Relaxed crystal structures

PtP2 (Pa-3), relaxed in r2SCAN:
{"group": "Pa-3", "cell": {"a": 5.725}, "sites": [["Pt", "4a", 0, 0, 0], ["P", "8c", 0.3901, 0.3901, 0.3901]]}

NiP2 (C2/c), relaxed in r2SCAN:
{"group": "I2/c", "cell": {"a": 6.157, "b": 5.573, "c": 5.596, "beta": 113.36}, "sites": [["Ni", "4d", 0.25, 0.75, 0.25], ["P", "8f", 0.1953, 0.115, 0.3621]]}

NiP2 (Pnnm), relaxed in r2SCAN:
{"group": "Pnnm", "cell": {"a": 4.364, "b": 5.449, "c": 3.461}, "sites": [["Ni", "2a", 0, 0, 0], ["P", "4g", 0.2002, 0.3789, 0]]}

PtP2 (Pnnm), relaxed in r2SCAN:
{"group": "Pnnm", "cell": {"a": 4.542, "b": 5.733, "c": 3.701}, "sites": [["Pt", "2a", 0, 0, 0], ["P", "4g", 0.1938, 0.386, 0]]}

NiPtP4 (P21/c), relaxed in r2SCAN:
{"group": "P2_1/c", "cell": {"a": 5.593, "b": 5.598, "c": 5.602, "beta": 90.01}, "sites": [["Ni", "2a", 0, 0, 0], ["Pt", "2d", 0.5, 0, 0.5], ["P", "4e", 0.3789, 0.3938, 0.3928], ["P", "4e", 0.8953, 0.1181, 0.617]]}

PdAsP (Cc), relaxed in r2SCAN:
{"group": "Ic", "cell": {"a": 6.519, "b": 6.041, "c": 6.053, "beta": 112.04}, "sites": [["Pd", "4a", 0.247, 0.7616, 0.243], ["P", "4a", 0.1893, 0.1179, 0.3569], ["As", "4a", 0.807, 0.8795, 0.642]]}

NiAsP (Cc), relaxed in r2SCAN:
{"group": "Ic", "cell": {"a": 6.421, "b": 5.751, "c": 5.77, "beta": 114.22}, "sites": [["Ni", "4a", 0.247, 0.7627, 0.243], ["P", "4a", 0.1988, 0.109, 0.3676], ["As", "4a", 0.7991, 0.8879, 0.6332]]}

PtSbP (Pca21), relaxed in r2SCAN:
{"group": "Pca2_1", "cell": {"a": 6.125, "b": 6.127, "c": 6.121}, "sites": [["Pt", "4a", 0.983, 0.2741, 0.018], ["P", "4a", 0.3805, 0.624, 0.3911], ["Sb", "4a", 0.6162, 0.8601, 0.627]]}

NiRhP3S (Pc), relaxed in r2SCAN:
{"group": "Pc", "cell": {"a": 5.565, "b": 5.573, "c": 5.563, "beta": 89.81}, "sites": [["Ni", "2a", 0.996, 0.7509, 0], ["Rh", "2a", 0.5042, 0.7419, 0.4923], ["S", "2a", 0.3842, 0.1428, 0.3912], ["P", "2a", 0.6184, 0.3611, 0.6077], ["P", "2a", 0.8914, 0.8646, 0.6144], ["P", "2a", 0.1057, 0.631, 0.3831]]}

RhPdP3Se (Pc), relaxed in r2SCAN:
{"group": "Pc", "cell": {"a": 5.788, "b": 5.8, "c": 5.78, "beta": 90.36}, "sites": [["Pd", "2a", 0.992, 0.7487, 0], ["Rh", "2a", 0.5114, 0.7332, 0.4853], ["Se", "2a", 0.3966, 0.1373, 0.3802], ["P", "2a", 0.6183, 0.3707, 0.6136], ["P", "2a", 0.8887, 0.8535, 0.6016], ["P", "2a", 0.1143, 0.6378, 0.3902]]}

PdPtP4 (P21/c), relaxed in r2SCAN:
{"group": "P2_1/c", "cell": {"a": 5.734, "b": 5.732, "c": 5.733, "beta": 90.05}, "sites": [["Pd", "2a", 0, 0, 0], ["Pt", "2d", 0.5, 0, 0.5], ["P", "4e", 0.3909, 0.3901, 0.3896], ["P", "4e", 0.8897, 0.1098, 0.6089]]}

PdP2 (C2/c), relaxed in r2SCAN:
{"group": "I2/c", "cell": {"a": 6.291, "b": 5.864, "c": 5.887, "beta": 111.12}, "sites": [["Pd", "4d", 0.25, 0.75, 0.25], ["P", "8f", 0.1862, 0.1241, 0.3522]]}
